Relaxed structures from a DFT study of an interstitial O2 molecule in amorphous In-Ga-Zn oxide (In:Ga:Zn = 1:3:6)

They can include metastable forms and reference structures, such as a clean host or a free molecule. Learned potentials proposed many of the starting structures, and made any amorphous part.

A periodic cell (Ga21In7O86Zn42, net moment 2 μB), relaxed in r2SCAN:
156
Lattice="12.533 0 0 0 12.533 0 0 0 12.533" pbc="T T T"
Zn 12.215 8.692 0.066
Zn 10.709 2.565 0.195
Ga 12.341 5.532 0.199
Ga 5.71 9.835 0.163
O 1.618 5.213 0.285
Zn 8.175 0.612 0.363
Zn 9.83 10.361 0.377
Zn 2.718 11.136 0.544
In 8.278 4.489 0.553
O 6.237 4.948 0.773
O 3.77 7.503 0.876
O 8.209 9.478 0.92
O 11.714 10.456 0.883
O 11.439 4.193 1.077
O 8.47 2.494 1.211
O 12.012 7.088 1.224
O 11.223 1.013 1.252
O 2.47 2.766 1.439
Zn 4.794 0.944 1.503
O 1.357 2.308 1.521
Zn 2.679 6.075 1.583
O 1.914 9.687 1.586
O 6.729 0.283 1.694
O 5.198 10.023 1.905
O 3.203 12.431 1.895
O 8.84 5.667 2.223
Zn 10.392 6.728 2.235
Zn 5.469 4.232 2.354
Zn 0.296 10.375 2.461
In 3.497 8.876 2.633
Zn 7.304 1.892 2.679
Zn 8.094 8.886 2.711
O 5.162 2.397 2.754
Zn 12.053 4.076 2.933
O 3.984 5.311 2.932
Zn 6.072 11.443 2.9
Ga 11.466 0.82 3.026
Zn 0.301 7.378 3.074
O 9.956 8.426 3.092
O 0.364 12.197 3.197
O 2.106 6.982 3.298
Ga 2.197 12.37 3.414
O 9.822 0.274 3.676
O 11.603 5.912 3.653
O 11.403 2.473 3.905
O 1.262 4.062 3.858
Ga 8.116 5.878 3.916
O 7.297 7.56 3.918
O 7.544 10.468 3.856
O 6.54 4.926 3.99
O 0.037 9.147 3.955
Zn 5.321 6.482 4.061
Ga 2.532 5.31 4.154
O 5.114 0.104 4.317
O 2.504 1.4 4.341
Ga 4.296 1.804 4.3
O 4.554 8.268 4.279
O 2.632 10.813 4.368
O 7.682 2.158 4.51
Ga 9.008 11.432 4.488
Zn 9.585 2.132 4.634
Ga 10.826 8.896 4.592
Zn 1.025 2.572 5.059
In 6.457 8.985 5.319
Zn 6.564 3.453 5.365
O 9.286 5.423 5.36
Ga 11.14 5.873 5.421
Zn 1.311 9.78 5.361
O 10.143 10.342 5.469
O 4.693 3.011 5.615
Zn 6.452 0.008 5.682
Zn 3.881 11.46 5.677
O 3.272 5.522 5.801
O 11.171 7.648 5.91
Zn 3.655 7.479 6.029
O 8.322 12.124 6.052
O 5.567 10.704 6.177
O 0.034 1.292 6.307
O 5.617 7.229 6.3
O 11.872 4.667 6.519
O 2.199 8.513 6.528
O 9.521 2.691 6.623
O 1.942 3.279 6.92
Ga 3.704 3.922 6.921
O 7.123 4.524 6.92
O 7.828 9.342 6.917
O 0.266 10.501 6.944
O 3.442 0.231 7.037
Ga 8.959 4.448 6.976
Zn 11.447 2.752 7.068
O 6.405 1.078 7.324
Zn 11.686 8.785 7.337
Ga 9.263 10.701 7.276
Ga 12.212 12.241 7.292
Zn 1.948 1.387 7.429
Ga 6.115 5.964 7.463
In 8.489 0.967 7.643
O 10.445 12.202 7.809
Zn 0.774 4.6 7.891
Zn 6.471 10.587 7.907
Ga 4.751 0.964 8.089
O 4.587 5.169 8.14
Zn 1.689 9.237 8.157
O 10.08 9.314 8.308
Zn 8.38 8.299 8.44
O 4.153 2.641 8.472
O 0.755 0.45 8.706
O 9.426 5.105 8.666
O 8.029 11.519 8.654
O 11.997 3.395 8.842
O 7.06 6.774 8.882
O 0.021 8.335 9.014
O 5.228 9.656 8.98
O 1.609 5.783 9.188
O 9.286 1.707 9.345
Zn 3.472 6.07 9.487
O 2.369 10.312 9.502
Zn 5.117 3.738 9.683
O 4.704 12.428 9.678
Ga 8.01 5.452 9.82
Zn 0.252 2.026 9.918
Zn 10.38 0.196 9.998
O 7.03 3.897 9.954
Zn 10.784 4.351 9.996
Zn 5.973 8.267 10.045
Zn 11.065 9.468 9.993
Ga 4.084 10.642 9.95
Zn 1.038 11.537 9.99
Ga 0.495 6.933 10.123
O 7.898 9.038 10.169
O 11.694 11.244 10.427
Ga 8.217 2.576 10.507
O 4.21 7.448 10.539
Zn 8.053 10.984 10.539
O 1.866 2.584 10.741
O 4.176 4.785 11.028
O 11.825 5.752 10.954
Ga 5.7 0.303 11.212
O 11.47 1.431 11.184
O 7.188 1.322 11.29
O 9.489 3.607 11.419
Zn 2.393 4.204 11.422
O 8.303 6.046 11.532
O 1.111 7.97 11.518
Zn 2.689 1.161 11.561
O 10.426 8.752 11.674
O 6.426 11.195 11.659
Zn 2.933 8.4 11.794
O 3.961 10.153 11.804
O 9.308 11.922 11.816
In 8.435 8.057 11.931
O 1.552 12.163 11.85
O 6.255 8.136 12.125
O 4.444 1.163 12.179
In 5.119 6.323 12.238
In 12.008 12.286 12.353

A periodic cell (Ga21In7O86Zn42, net moment 2 μB), relaxed in HSE06:
156
Lattice="12.533 0 0 0 12.533 0 0 0 12.533" pbc="T T T"
Zn 12.196 8.674 0.065
Ga 5.683 9.832 0.144
Zn 10.7 2.566 0.21
Ga 12.342 5.525 0.201
O 1.615 5.208 0.279
Zn 9.841 10.356 0.348
Zn 8.155 0.611 0.352
In 8.265 4.497 0.546
Zn 2.722 11.139 0.561
O 6.232 4.959 0.754
O 3.771 7.49 0.861
O 8.247 9.441 0.918
O 11.724 10.454 0.878
O 11.451 4.189 1.081
O 8.46 2.509 1.192
O 12.013 7.076 1.229
O 11.205 0.992 1.252
Zn 4.799 0.952 1.504
O 1.375 2.305 1.508
O 2.468 2.774 1.478
Zn 2.673 6.072 1.578
O 1.94 9.691 1.616
O 6.728 0.281 1.695
O 5.196 10.017 1.888
O 3.212 12.436 1.908
O 8.835 5.659 2.217
Zn 10.399 6.706 2.248
Zn 5.464 4.246 2.344
Zn 0.306 10.377 2.462
In 3.522 8.847 2.606
Zn 7.306 1.896 2.67
Zn 8.112 8.884 2.717
O 5.173 2.408 2.752
O 3.982 5.315 2.927
Zn 6.081 11.432 2.893
Ga 11.463 0.813 3.023
Zn 12.046 4.068 2.95
Zn 0.298 7.377 3.087
O 9.955 8.39 3.121
O 0.374 12.209 3.173
O 2.101 6.968 3.288
Ga 2.202 12.38 3.422
O 9.836 0.253 3.691
O 11.608 5.905 3.669
O 11.398 2.459 3.898
O 1.267 4.061 3.861
Ga 8.117 5.882 3.911
O 7.297 7.559 3.925
O 7.552 10.464 3.855
O 6.547 4.93 3.976
O 0.029 9.149 3.956
Ga 2.535 5.306 4.146
Zn 5.322 6.476 4.08
O 5.128 0.111 4.317
O 2.523 1.411 4.334
Ga 4.314 1.805 4.296
O 4.55 8.267 4.264
O 2.61 10.854 4.406
O 7.693 2.168 4.497
Ga 9.009 11.423 4.498
Zn 9.59 2.113 4.646
Ga 10.827 8.887 4.602
Zn 1.054 2.576 5.071
Zn 6.572 3.462 5.349
In 6.46 8.976 5.317
O 9.284 5.426 5.361
Ga 11.135 5.872 5.43
Zn 1.304 9.791 5.368
O 10.133 10.326 5.472
O 4.704 3.01 5.611
Zn 6.456 0.002 5.69
Zn 3.889 11.475 5.684
O 3.282 5.52 5.785
O 11.181 7.643 5.915
Zn 3.639 7.483 6.011
O 8.328 12.124 6.054
O 5.572 10.691 6.159
O 0.042 1.295 6.322
O 5.612 7.227 6.284
O 11.868 4.67 6.526
O 2.203 8.53 6.533
O 9.517 2.688 6.635
O 1.956 3.282 6.928
Ga 3.716 3.919 6.914
O 7.125 4.537 6.906
O 7.826 9.335 6.908
O 3.453 0.244 7.047
Ga 8.954 4.445 6.973
O 0.253 10.508 6.953
Zn 11.446 2.757 7.078
O 6.416 1.057 7.34
Zn 11.677 8.786 7.344
Ga 9.263 10.699 7.279
Ga 12.205 12.247 7.304
Zn 1.946 1.381 7.436
Ga 6.114 5.97 7.452
In 8.494 0.95 7.652
O 10.44 12.201 7.805
Zn 0.776 4.597 7.896
Zn 6.472 10.577 7.891
Ga 4.76 0.974 8.093
O 4.588 5.177 8.125
Zn 1.673 9.249 8.159
O 10.075 9.316 8.309
Zn 8.378 8.301 8.435
O 4.176 2.65 8.465
O 8.032 11.507 8.647
O 0.746 0.455 8.714
O 9.417 5.109 8.66
O 11.997 3.4 8.853
O 7.057 6.769 8.872
O 0.02 8.334 9.016
O 5.232 9.676 8.992
O 1.606 5.797 9.189
O 9.267 1.692 9.353
Zn 3.473 6.07 9.476
O 2.371 10.337 9.487
Zn 5.123 3.755 9.679
O 4.701 12.439 9.683
Ga 8.006 5.455 9.815
Zn 0.245 2.03 9.933
O 7.035 3.9 9.947
Ga 4.079 10.657 9.944
Zn 10.361 0.195 10.038
Zn 10.778 4.369 9.994
Zn 5.969 8.27 10.036
Zn 11.071 9.474 9.988
Zn 1.033 11.545 10.001
Ga 0.493 6.936 10.126
O 7.894 9.027 10.167
O 11.693 11.247 10.448
Ga 8.213 2.58 10.508
O 4.213 7.444 10.532
Zn 8.023 10.972 10.531
O 1.865 2.583 10.751
O 4.177 4.798 11.022
O 11.83 5.757 10.96
Ga 5.692 0.309 11.214
O 11.47 1.427 11.203
O 7.174 1.331 11.284
O 9.476 3.615 11.417
Zn 2.398 4.207 11.417
O 8.298 6.053 11.525
O 1.107 7.977 11.513
Zn 2.685 1.16 11.569
O 10.421 8.742 11.659
O 6.407 11.198 11.66
Zn 2.933 8.393 11.778
O 3.947 10.155 11.794
O 9.285 11.912 11.801
In 8.431 8.056 11.92
O 1.549 12.163 11.865
O 6.249 8.141 12.118
O 4.441 1.161 12.181
In 5.12 6.331 12.226
In 12.019 12.287 12.363

A periodic cell (Ga21In7O86Zn42, charge -1, net moment 1 μB), relaxed in r2SCAN:
156
Lattice="12.533 0 0 0 12.533 0 0 0 12.533" pbc="T T T"
Zn 12.192 8.693 0.073
Zn 10.643 2.534 0.186
Ga 12.27 5.502 0.202
Ga 5.713 9.82 0.162
Zn 8.128 0.577 0.336
O 1.529 5.133 0.255
Zn 9.813 10.336 0.388
In 8.257 4.476 0.54
Zn 2.711 11.112 0.555
O 6.2 4.886 0.736
O 3.735 7.429 0.828
O 8.154 9.489 0.88
O 11.7 10.456 0.899
O 11.329 4.185 1.067
O 8.477 2.464 1.18
O 11.959 7.082 1.19
O 11.344 1.065 1.253
Zn 4.773 0.953 1.5
Zn 2.638 5.968 1.515
O 1.919 9.673 1.601
O 6.699 0.271 1.675
O 3.125 12.51 1.84
O 5.151 10.013 1.892
O 8.743 5.752 2.143
Zn 10.324 6.765 2.219
Zn 5.396 4.231 2.321
Zn 0.303 10.357 2.475
In 3.498 8.758 2.599
Zn 7.289 1.884 2.651
O 5.159 2.387 2.75
Zn 8.109 8.924 2.686
Zn 11.986 4.056 2.895
O 3.824 5.175 2.876
Zn 6.033 11.433 2.892
Ga 11.465 0.801 3.026
Zn 0.26 7.38 3.025
O 10.022 8.553 2.971
O 2.076 6.99 3.185
O 0.351 12.176 3.238
Ga 2.194 12.385 3.404
O 9.799 0.272 3.625
O 11.549 5.914 3.575
O 1.181 4.034 3.836
O 7.526 10.497 3.827
O 11.414 2.444 3.929
Ga 8.04 5.913 3.872
O 7.412 7.642 3.936
O 6.47 4.941 3.965
O 0.036 9.125 3.98
Ga 2.374 5.362 4.163
Zn 5.055 6.248 4.222
O 5.086 0.085 4.304
O 2.503 1.417 4.332
Ga 4.307 1.802 4.302
O 4.56 8.153 4.251
O 2.616 10.837 4.349
O 7.675 2.169 4.466
Ga 8.984 11.447 4.47
Zn 9.57 2.109 4.649
Ga 10.791 8.915 4.559
Zn 0.951 2.503 4.975
O 9.248 5.424 5.197
In 6.447 8.928 5.291
Zn 1.31 9.787 5.348
Zn 6.634 3.486 5.377
Ga 11.156 5.876 5.366
O 10.137 10.373 5.445
O 4.756 2.964 5.641
O 3.538 5.524 5.599
O 0.77 6.105 5.614
Zn 3.841 11.389 5.71
Zn 6.414 12.485 5.673
O 10.995 7.657 5.883
O 8.298 12.121 6.04
Zn 3.678 7.497 6.096
O 5.551 10.653 6.147
O 0.044 1.266 6.32
O 5.636 7.252 6.375
O 2.444 8.783 6.548
O 9.465 2.577 6.617
O 11.213 4.609 6.672
O 1.923 3.349 6.888
Ga 3.724 3.915 6.871
O 7.276 4.541 6.901
Ga 9.204 4.483 6.904
O 1.149 6.199 6.882
O 7.833 9.34 6.905
O 3.388 0.213 7.026
O 0.243 10.447 6.955
Zn 11.383 2.638 7.111
O 6.348 0.991 7.338
Zn 11.646 8.68 7.328
Ga 9.266 10.687 7.26
Ga 12.22 12.194 7.31
Zn 1.923 1.426 7.397
Ga 6.191 5.918 7.435
In 8.43 0.958 7.639
O 10.451 12.178 7.81
Zn 6.471 10.568 7.878
Zn 0.721 4.564 7.976
Ga 4.692 0.936 8.089
O 4.609 5.147 8.077
Zn 1.64 9.255 8.159
O 10.081 9.294 8.31
Zn 8.365 8.286 8.429
O 4.101 2.623 8.454
O 8.034 11.5 8.647
O 0.76 0.44 8.701
O 9.407 5.094 8.716
O 12.004 3.356 8.853
O 7.045 6.763 8.894
O 0.043 8.251 8.981
O 5.236 9.675 8.987
O 9.264 1.677 9.336
Zn 3.532 6.064 9.43
O 1.651 5.592 9.501
O 2.346 10.285 9.541
Zn 5.075 3.692 9.687
O 4.656 12.419 9.684
Ga 7.98 5.419 9.814
O 6.986 3.866 9.949
Zn 10.358 0.155 9.967
Zn 0.243 1.981 9.953
Zn 10.752 4.354 9.979
Zn 5.966 8.255 10.022
Zn 11.061 9.447 9.987
Ga 4.066 10.626 9.955
Zn 1.057 11.558 10.014
Ga 0.494 6.9 10.17
O 7.891 9.028 10.164
O 11.702 11.215 10.417
Ga 8.192 2.558 10.486
O 4.194 7.459 10.497
Zn 8.028 10.973 10.534
O 1.809 2.575 10.813
O 4.153 4.78 10.991
O 11.759 5.761 10.957
Ga 5.655 0.3 11.207
O 11.414 1.391 11.166
Zn 2.252 4.337 11.2
O 7.167 1.29 11.257
O 9.456 3.589 11.402
O 8.247 6.028 11.529
O 1.09 7.996 11.519
Zn 2.633 1.216 11.721
O 10.404 8.749 11.671
O 6.402 11.196 11.655
Zn 2.927 8.386 11.771
O 3.952 10.139 11.81
O 9.3 11.9 11.821
In 8.411 8.033 11.922
O 1.533 12.162 11.875
O 6.229 8.115 12.111
O 4.437 1.204 12.179
In 5.109 6.285 12.202
In 11.984 12.268 12.346

A periodic cell (Ga21In7O86Zn42, charge -1, net moment 1 μB), relaxed in HSE06:
156
Lattice="12.533 0 0 0 12.533 0 0 0 12.533" pbc="T T T"
Zn 12.172 8.674 0.076
Ga 5.684 9.82 0.147
Zn 10.638 2.537 0.191
Ga 12.273 5.498 0.203
Zn 8.108 0.578 0.32
O 1.528 5.133 0.259
Zn 9.826 10.335 0.351
In 8.245 4.487 0.529
Zn 2.715 11.118 0.568
O 6.199 4.903 0.721
O 3.739 7.423 0.823
O 8.191 9.463 0.874
O 11.709 10.455 0.892
O 11.351 4.175 1.067
O 11.3 1.036 1.249
O 8.462 2.48 1.152
O 11.964 7.068 1.2
Zn 4.774 0.972 1.496
Zn 2.632 5.97 1.516
O 1.947 9.679 1.626
O 6.694 0.274 1.673
O 3.135 12.518 1.846
O 5.148 10.01 1.88
O 8.743 5.742 2.134
Zn 10.333 6.745 2.235
Zn 5.397 4.241 2.311
Zn 0.313 10.358 2.474
Zn 7.294 1.89 2.636
In 3.516 8.736 2.581
O 5.162 2.397 2.749
Zn 8.125 8.931 2.688
Zn 11.999 4.051 2.9
O 3.827 5.177 2.865
Zn 6.042 11.426 2.883
Ga 11.464 0.794 3.017
Zn 0.26 7.371 3.049
O 10.021 8.522 2.997
O 2.074 6.975 3.188
O 0.365 12.191 3.204
Ga 2.201 12.396 3.404
O 11.552 5.902 3.591
O 9.819 0.262 3.652
O 1.196 4.028 3.832
O 7.539 10.503 3.821
O 11.437 2.427 3.924
O 6.469 4.95 3.948
Ga 8.031 5.924 3.856
O 7.393 7.646 3.92
O 0.032 9.129 3.979
Ga 2.389 5.345 4.15
Zn 5.049 6.242 4.229
O 4.554 8.153 4.24
O 5.098 0.092 4.303
O 2.518 1.423 4.331
Ga 4.32 1.805 4.3
O 7.7 2.2 4.438
O 2.596 10.873 4.378
Ga 8.988 11.442 4.481
Ga 10.795 8.912 4.568
Zn 9.586 2.09 4.667
Zn 0.948 2.49 4.957
O 9.222 5.449 5.194
In 6.45 8.913 5.288
Zn 6.644 3.497 5.355
Ga 11.124 5.878 5.371
Zn 1.305 9.799 5.354
O 10.13 10.361 5.45
O 4.769 2.963 5.637
O 3.534 5.518 5.589
O 0.753 6.092 5.648
Zn 3.852 11.405 5.71
Zn 6.414 12.468 5.681
O 11.007 7.657 5.885
O 8.302 12.118 6.042
Zn 3.666 7.503 6.072
O 5.554 10.634 6.127
O 0.042 1.269 6.333
O 5.632 7.246 6.362
O 2.419 8.767 6.548
O 9.453 2.564 6.629
O 11.165 4.598 6.653
O 1.951 3.336 6.91
Ga 3.743 3.9 6.876
O 7.271 4.55 6.891
Ga 9.191 4.479 6.898
O 1.14 6.165 6.884
O 7.831 9.331 6.896
O 3.402 0.219 7.036
O 0.232 10.457 6.962
Zn 11.377 2.652 7.12
O 6.357 0.962 7.349
Zn 11.639 8.684 7.335
Ga 9.263 10.683 7.265
Ga 12.208 12.2 7.323
Zn 1.919 1.408 7.387
Ga 6.187 5.921 7.428
In 8.432 0.941 7.646
O 10.444 12.173 7.813
Zn 6.47 10.556 7.861
Zn 0.786 4.531 8.03
Ga 4.703 0.94 8.095
O 4.607 5.154 8.068
Zn 1.634 9.271 8.157
O 10.076 9.294 8.312
Zn 8.364 8.285 8.425
O 4.143 2.629 8.456
O 8.032 11.486 8.638
O 0.75 0.445 8.706
O 9.394 5.101 8.71
O 12.004 3.368 8.859
O 7.04 6.758 8.887
O 0.045 8.248 8.983
O 5.238 9.691 8.996
O 9.245 1.662 9.342
Zn 3.545 6.06 9.437
O 1.663 5.606 9.525
O 2.349 10.311 9.527
Zn 5.087 3.703 9.701
O 4.655 12.425 9.689
Ga 7.977 5.424 9.812
Zn 10.342 0.152 10.001
Zn 0.235 1.987 9.962
O 6.995 3.873 9.951
Zn 10.745 4.38 9.97
Zn 5.963 8.258 10.016
Zn 11.071 9.45 9.981
Ga 4.063 10.639 9.951
Zn 1.055 11.569 10.026
Ga 0.496 6.907 10.177
O 7.885 9.018 10.162
O 11.704 11.216 10.437
Ga 8.192 2.562 10.486
O 4.202 7.457 10.501
Zn 7.994 10.962 10.525
O 1.803 2.583 10.822
O 4.162 4.791 10.999
O 11.768 5.767 10.961
Ga 5.645 0.309 11.21
O 7.151 1.301 11.247
O 11.417 1.386 11.18
Zn 2.262 4.34 11.211
O 9.448 3.601 11.396
O 8.245 6.04 11.523
O 1.087 8.006 11.519
Zn 2.622 1.231 11.742
O 10.402 8.738 11.654
O 6.381 11.202 11.66
Zn 2.927 8.381 11.765
O 3.939 10.143 11.801
O 9.276 11.893 11.798
In 8.407 8.037 11.912
O 1.531 12.172 11.89
O 6.225 8.124 12.11
O 4.431 1.213 12.177
In 5.113 6.299 12.2
In 11.996 12.27 12.354

A periodic cell (Ga21In7O86Zn42, charge -2), relaxed in r2SCAN:
156
Lattice="12.533 0 0 0 12.533 0 0 0 12.533" pbc="T T T"
Zn 12.192 8.714 0.082
Zn 10.637 2.518 0.186
Ga 12.289 5.516 0.227
Ga 5.722 9.817 0.2
Zn 8.139 0.571 0.333
O 1.562 5.205 0.296
Zn 9.832 10.338 0.403
In 8.236 4.464 0.533
Zn 2.71 11.124 0.59
O 6.177 4.866 0.776
O 3.757 7.416 0.92
O 8.182 9.482 0.896
O 11.713 10.472 0.922
O 11.358 4.161 1.035
O 8.509 2.459 1.149
O 11.942 7.104 1.186
O 11.373 1.052 1.271
Zn 4.777 0.96 1.545
O 1.915 9.68 1.628
O 6.719 0.282 1.672
Zn 2.64 5.959 1.65
O 5.161 10.023 1.926
O 3.138 12.504 1.885
O 8.698 5.791 2.1
Zn 10.29 6.79 2.197
Zn 5.319 4.274 2.369
Zn 0.298 10.355 2.515
Zn 7.291 1.89 2.644
In 3.484 8.815 2.684
Zn 8.135 8.937 2.708
O 5.159 2.416 2.764
Zn 12.017 4.014 2.854
Zn 6.039 11.455 2.923
Ga 11.495 0.768 3.046
O 3.748 5.161 3.03
Zn 0.221 7.379 3.048
O 10.051 8.575 2.981
O 2.047 7.045 3.263
O 0.398 12.161 3.3
O 11.513 5.867 3.474
Ga 2.268 12.348 3.49
O 9.822 0.266 3.654
O 1.186 4.029 3.82
O 7.529 10.49 3.841
O 11.449 2.425 3.92
Ga 8.018 5.901 3.852
O 6.413 5.002 3.985
O 7.479 7.655 3.977
O 12.529 9.114 4.033
O 5.174 0.137 4.266
Ga 4.34 1.802 4.334
Zn 4.934 6.23 4.276
O 4.569 8.16 4.303
O 2.535 1.403 4.39
O 7.749 2.321 4.397
Ga 2.168 5.466 4.377
O 2.681 10.767 4.361
Ga 8.964 11.467 4.502
Zn 9.613 2.158 4.65
Ga 10.751 8.893 4.622
Zn 0.964 2.507 4.959
O 9.24 5.274 5.092
Ga 11.169 5.799 5.269
In 6.474 8.908 5.314
Zn 1.241 9.842 5.341
Zn 6.646 3.531 5.353
O 0.607 6.167 5.536
O 10.131 10.383 5.465
O 4.771 3.004 5.661
O 3.441 5.625 5.735
O 10.753 7.539 5.85
Zn 6.291 12.39 5.755
O 8.221 12.115 6.034
Zn 3.628 10.948 6.109
Zn 3.674 7.597 6.162
O 5.52 10.584 6.211
O 0.06 1.329 6.341
O 5.625 7.284 6.451
O 9.472 2.543 6.641
O 11.158 4.597 6.645
O 2.652 9.104 6.599
O 1.936 3.388 6.896
Ga 3.728 3.93 6.901
Ga 9.202 4.465 6.873
O 7.285 4.561 6.904
O 7.87 9.309 6.931
O 0.388 10.609 6.932
O 0.759 6.497 6.972
O 3.357 0.124 7.084
Zn 11.402 2.682 7.152
Ga 9.38 10.576 7.285
Ga 12.256 12.262 7.315
O 6.329 0.891 7.432
Zn 1.952 1.454 7.403
Ga 6.2 5.925 7.46
Zn 11.648 7.871 7.452
In 8.446 0.892 7.627
O 10.484 12.135 7.8
Zn 0.752 4.722 7.883
Zn 6.536 10.529 7.912
Ga 4.657 0.879 8.139
O 4.644 5.116 8.12
Zn 1.491 9.374 8.118
O 10.179 9.112 8.262
O 4.081 2.584 8.476
Zn 8.402 8.238 8.454
O 0.759 0.524 8.741
O 9.419 5.123 8.704
O 8.131 11.425 8.662
O 12.069 3.457 8.85
O 7.048 6.751 8.929
O 5.266 9.689 9.038
O 0.076 8.239 9.05
O 9.274 1.638 9.323
O 1.709 5.611 9.545
Zn 3.585 6.066 9.47
O 2.331 10.29 9.546
Zn 5.082 3.662 9.698
Ga 7.993 5.396 9.821
O 4.613 12.402 9.755
O 7 3.84 9.94
Zn 11.093 9.444 9.943
Zn 10.388 0.142 9.955
Zn 0.251 2.07 9.976
Zn 10.78 4.401 9.973
Ga 4.046 10.598 9.988
Zn 1.087 11.615 10.011
Zn 5.985 8.251 10.06
Ga 0.58 6.904 10.248
O 7.912 9.008 10.18
O 11.726 11.211 10.41
Ga 8.215 2.535 10.471
O 4.213 7.463 10.557
Zn 8.052 10.953 10.561
O 1.776 2.61 10.944
O 4.191 4.77 11.015
O 11.792 5.789 10.979
Ga 5.658 0.283 11.244
O 7.176 1.27 11.242
O 11.419 1.396 11.164
Zn 2.285 4.368 11.253
O 9.464 3.599 11.37
O 8.232 6.019 11.538
O 1.125 8.034 11.575
O 10.419 8.773 11.657
O 6.425 11.185 11.686
Zn 2.647 1.231 11.767
O 9.322 11.899 11.835
In 8.436 8.023 11.942
Zn 2.955 8.376 11.878
O 3.958 10.137 11.851
O 1.549 12.17 11.892
O 4.453 1.205 12.217
O 6.248 8.116 12.151
In 5.113 6.289 12.253
In 11.997 12.272 12.344

A periodic cell (Ga21In7O86Zn42, charge -2), relaxed in HSE06:
156
Lattice="12.533 0 0 0 12.533 0 0 0 12.533" pbc="T T T"
Zn 12.172 8.696 0.082
Zn 10.631 2.522 0.192
Ga 12.292 5.512 0.227
Ga 5.697 9.817 0.187
Zn 8.119 0.574 0.317
O 1.56 5.208 0.296
Zn 9.843 10.338 0.363
In 8.222 4.475 0.524
Zn 2.714 11.126 0.604
O 6.173 4.886 0.762
O 3.755 7.407 0.914
O 8.217 9.456 0.888
O 11.722 10.47 0.912
O 11.38 4.151 1.033
O 8.494 2.475 1.123
O 11.942 7.092 1.192
O 11.333 1.024 1.268
Zn 4.78 0.977 1.544
O 6.715 0.285 1.669
Zn 2.631 5.955 1.658
O 1.941 9.683 1.654
O 5.158 10.019 1.915
O 3.145 12.515 1.888
O 8.697 5.779 2.094
Zn 10.295 6.77 2.213
Zn 5.316 4.285 2.36
Zn 0.307 10.356 2.512
Zn 7.293 1.899 2.631
In 3.503 8.787 2.663
Zn 8.153 8.944 2.709
O 5.163 2.428 2.761
Zn 12.024 4.007 2.859
Zn 6.048 11.45 2.917
Ga 11.492 0.76 3.039
O 3.745 5.159 3.024
O 10.053 8.547 3.004
Zn 0.215 7.375 3.064
O 2.039 7.033 3.271
O 0.409 12.173 3.271
O 11.516 5.856 3.485
Ga 2.273 12.36 3.488
O 9.84 0.252 3.68
O 1.193 4.027 3.823
Ga 8.011 5.91 3.842
O 7.541 10.494 3.836
O 11.462 2.408 3.914
O 6.412 5.011 3.972
O 7.464 7.659 3.963
O 12.526 9.121 4.035
O 5.191 0.151 4.258
Ga 4.349 1.808 4.328
Zn 4.92 6.217 4.277
O 4.566 8.157 4.29
O 2.548 1.412 4.383
O 7.768 2.342 4.374
Ga 2.163 5.461 4.385
O 2.666 10.804 4.386
Ga 8.967 11.46 4.515
Ga 10.756 8.889 4.632
Zn 9.62 2.128 4.668
Zn 0.961 2.494 4.944
O 9.222 5.301 5.095
Zn 6.655 3.54 5.333
Ga 11.154 5.797 5.273
In 6.48 8.894 5.311
Zn 1.236 9.867 5.344
O 10.124 10.371 5.473
O 0.594 6.138 5.562
O 4.783 3.002 5.658
O 3.439 5.625 5.73
Zn 6.292 12.385 5.755
O 10.766 7.537 5.852
O 8.223 12.121 6.032
Zn 3.677 7.608 6.141
Zn 3.634 10.951 6.11
O 5.527 10.569 6.189
O 0.06 1.334 6.355
O 5.627 7.283 6.443
O 11.123 4.585 6.632
O 2.646 9.105 6.597
O 9.461 2.531 6.652
O 1.962 3.382 6.916
Ga 3.748 3.917 6.906
Ga 9.19 4.46 6.865
O 7.28 4.568 6.895
O 7.871 9.302 6.923
O 0.388 10.627 6.939
O 0.739 6.462 6.965
O 3.369 0.129 7.095
Zn 11.393 2.69 7.162
Ga 9.387 10.566 7.292
Ga 12.25 12.27 7.328
O 6.337 0.855 7.449
Zn 1.949 1.443 7.399
Ga 6.199 5.928 7.454
Zn 11.648 7.845 7.463
In 8.449 0.872 7.635
O 10.482 12.127 7.803
Zn 0.794 4.707 7.911
Zn 6.538 10.523 7.893
Ga 4.666 0.881 8.145
O 4.645 5.124 8.113
Zn 1.495 9.395 8.118
O 10.178 9.101 8.263
Zn 8.399 8.239 8.45
O 4.12 2.59 8.475
O 0.753 0.529 8.748
O 9.409 5.131 8.698
O 8.139 11.407 8.654
O 12.07 3.467 8.855
O 7.045 6.747 8.923
O 0.086 8.235 9.047
O 5.272 9.71 9.048
O 9.253 1.62 9.33
Zn 3.593 6.061 9.475
O 2.334 10.313 9.542
O 1.716 5.624 9.557
Zn 5.093 3.675 9.707
Ga 7.993 5.4 9.82
O 4.609 12.411 9.762
O 7.008 3.847 9.939
Zn 11.106 9.445 9.935
Zn 10.371 0.137 9.991
Zn 0.247 2.076 9.985
Zn 10.775 4.422 9.966
Ga 4.045 10.611 9.987
Zn 1.084 11.626 10.025
Zn 5.98 8.256 10.053
O 7.905 8.999 10.178
Ga 0.583 6.91 10.253
O 11.728 11.211 10.429
Ga 8.212 2.539 10.47
O 4.218 7.462 10.559
Zn 8.018 10.944 10.553
O 1.772 2.615 10.954
O 4.196 4.782 11.02
O 11.801 5.794 10.982
Ga 5.647 0.294 11.248
O 7.159 1.283 11.233
O 11.422 1.391 11.178
Zn 2.29 4.37 11.26
O 9.454 3.609 11.363
O 8.235 6.03 11.533
O 1.12 8.042 11.573
O 10.415 8.762 11.638
O 6.404 11.192 11.69
Zn 2.634 1.244 11.796
O 3.947 10.138 11.845
O 9.297 11.893 11.812
In 8.431 8.026 11.931
Zn 2.953 8.371 11.871
O 1.547 12.177 11.909
O 6.243 8.124 12.149
O 4.447 1.215 12.218
In 5.112 6.303 12.25
In 12.009 12.274 12.352
